Relaxed structures from a DFT study of the reaction H* + H* → H2(g) (recombinative desorption) with one atom from each of two neighbouring top atoms that aren't dimerised (SiH-H and SiH-H) on H-covered Si(001)-2×1, strained by −3.0% in its plane

They can include metastable forms and reference structures, such as a clean host or a free molecule. Learned potentials proposed many of the starting structures, and made any amorphous part.

A slab (H50Si112), relaxed in r2SCAN+rVV10 with the first 64 atoms held:
162
Lattice="14.9135 0 0 0 14.9135 0 0 0 25" pbc="T T F"
H 1.864 0.753 6
H 5.593 0.753 6
H 9.321 0.753 6
H 13.049 0.753 6
H 1.864 2.975 6
H 5.593 2.975 6
H 9.321 2.975 6
H 13.049 2.975 6
H 1.864 4.482 6
H 5.593 4.482 6
H 9.321 4.482 6
H 13.049 4.482 6
H 1.864 6.704 6
H 5.593 6.704 6
H 9.321 6.704 6
H 13.049 6.704 6
H 1.864 8.21 6
H 5.593 8.21 6
H 9.321 8.21 6
H 13.049 8.21 6
H 1.864 10.432 6
H 5.593 10.432 6
H 9.321 10.432 6
H 13.049 10.432 6
H 1.864 11.938 6
H 5.593 11.938 6
H 9.321 11.938 6
H 13.049 11.938 6
H 1.864 14.16 6
H 5.593 14.16 6
H 9.321 14.16 6
H 13.049 14.16 6
Si 1.864 1.864 6.993
Si 5.593 1.864 6.993
Si 9.321 1.864 6.993
Si 13.049 1.864 6.993
Si 1.864 5.593 6.993
Si 5.593 5.593 6.993
Si 9.321 5.593 6.993
Si 13.049 5.593 6.993
Si 1.864 9.321 6.993
Si 5.593 9.321 6.993
Si 9.321 9.321 6.993
Si 13.049 9.321 6.993
Si 1.864 13.049 6.993
Si 5.593 13.049 6.993
Si 9.321 13.049 6.993
Si 13.049 13.049 6.993
Si 0 1.864 8.38
Si 3.728 1.864 8.38
Si 7.457 1.864 8.38
Si 11.185 1.864 8.38
Si 0 5.593 8.38
Si 3.728 5.593 8.38
Si 7.457 5.593 8.38
Si 11.185 5.593 8.38
Si 0 9.321 8.38
Si 3.728 9.321 8.38
Si 7.457 9.321 8.38
Si 11.185 9.321 8.38
Si 0 13.049 8.38
Si 3.728 13.049 8.38
Si 7.457 13.049 8.38
Si 11.185 13.049 8.38
Si 3.761 0 9.768
Si 7.424 0 9.767
Si 11.218 0 9.767
Si 14.881 0 9.768
Si 3.754 3.725 9.759
Si 7.44 3.732 9.776
Si 11.202 3.732 9.776
Si 14.888 3.725 9.759
Si 3.76 7.457 9.767
Si 7.419 7.457 9.767
Si 11.223 7.457 9.767
Si 14.882 7.457 9.767
Si 3.754 11.189 9.76
Si 7.44 11.182 9.776
Si 11.202 11.181 9.776
Si 14.888 11.189 9.76
Si 1.864 0 11.081
Si 9.321 0 11.079
Si 1.864 3.727 11.081
Si 9.321 3.765 11.13
Si 1.864 7.457 11.081
Si 9.321 7.457 11.073
Si 9.321 11.148 11.13
Si 1.864 11.187 11.081
Si 5.593 0 11.232
Si 13.049 0 11.231
Si 5.587 3.712 11.206
Si 13.056 3.712 11.206
Si 5.59 7.457 11.231
Si 13.053 7.457 11.23
Si 5.587 11.201 11.206
Si 13.055 11.201 11.206
Si 1.864 1.864 12.434
Si 9.32 1.866 12.437
Si 1.864 5.591 12.434
Si 1.864 9.323 12.433
Si 1.864 13.05 12.435
Si 9.321 13.047 12.437
Si 9.321 5.654 12.497
Si 9.32 9.259 12.497
Si 5.581 5.565 12.622
Si 13.061 5.565 12.622
Si 5.581 9.349 12.622
Si 13.061 9.349 12.622
Si 5.592 1.865 12.652
Si 13.049 1.865 12.652
Si 5.593 13.049 12.652
Si 13.049 13.049 12.652
Si 0.089 1.865 13.938
Si 3.638 1.865 13.938
Si 7.548 1.865 13.941
Si 11.094 1.865 13.94
Si 0.085 5.588 13.931
Si 3.642 5.588 13.931
Si 7.502 5.588 13.947
Si 11.14 5.588 13.947
Si 0.085 9.325 13.931
Si 3.642 9.325 13.931
Si 7.502 9.326 13.947
Si 11.139 9.326 13.946
Si 0.09 13.049 13.939
Si 3.639 13.048 13.939
Si 7.548 13.049 13.94
Si 11.095 13.049 13.94
Si 0.666 0 15.202
Si 3.062 0 15.202
Si 8.123 0 15.206
Si 10.519 0.001 15.206
Si 0.666 3.73 15.202
Si 3.061 3.73 15.202
Si 8.123 3.729 15.209
Si 10.52 3.729 15.208
Si 0.671 7.457 15.185
Si 3.057 7.457 15.185
Si 0.666 11.183 15.201
Si 3.062 11.183 15.202
Si 8.122 11.185 15.209
Si 10.52 11.184 15.209
Si 7.292 7.457 15.31
Si 11.348 7.457 15.309
H 5.916 7.456 15.88
H 12.723 7.458 15.884
H 8.239 7.457 16.454
H 10.398 7.457 16.452
H 0.087 0 16.577
H 3.64 0.001 16.578
H 7.544 -0.001 16.581
H 11.099 0.001 16.581
H 0.085 3.73 16.576
H 3.641 3.731 16.577
H 7.549 3.718 16.587
H 11.095 3.717 16.586
H 0.131 7.456 16.575
H 3.596 7.458 16.575
H 0.086 11.182 16.576
H 3.641 11.182 16.577
H 7.548 11.197 16.587
H 11.095 11.195 16.586
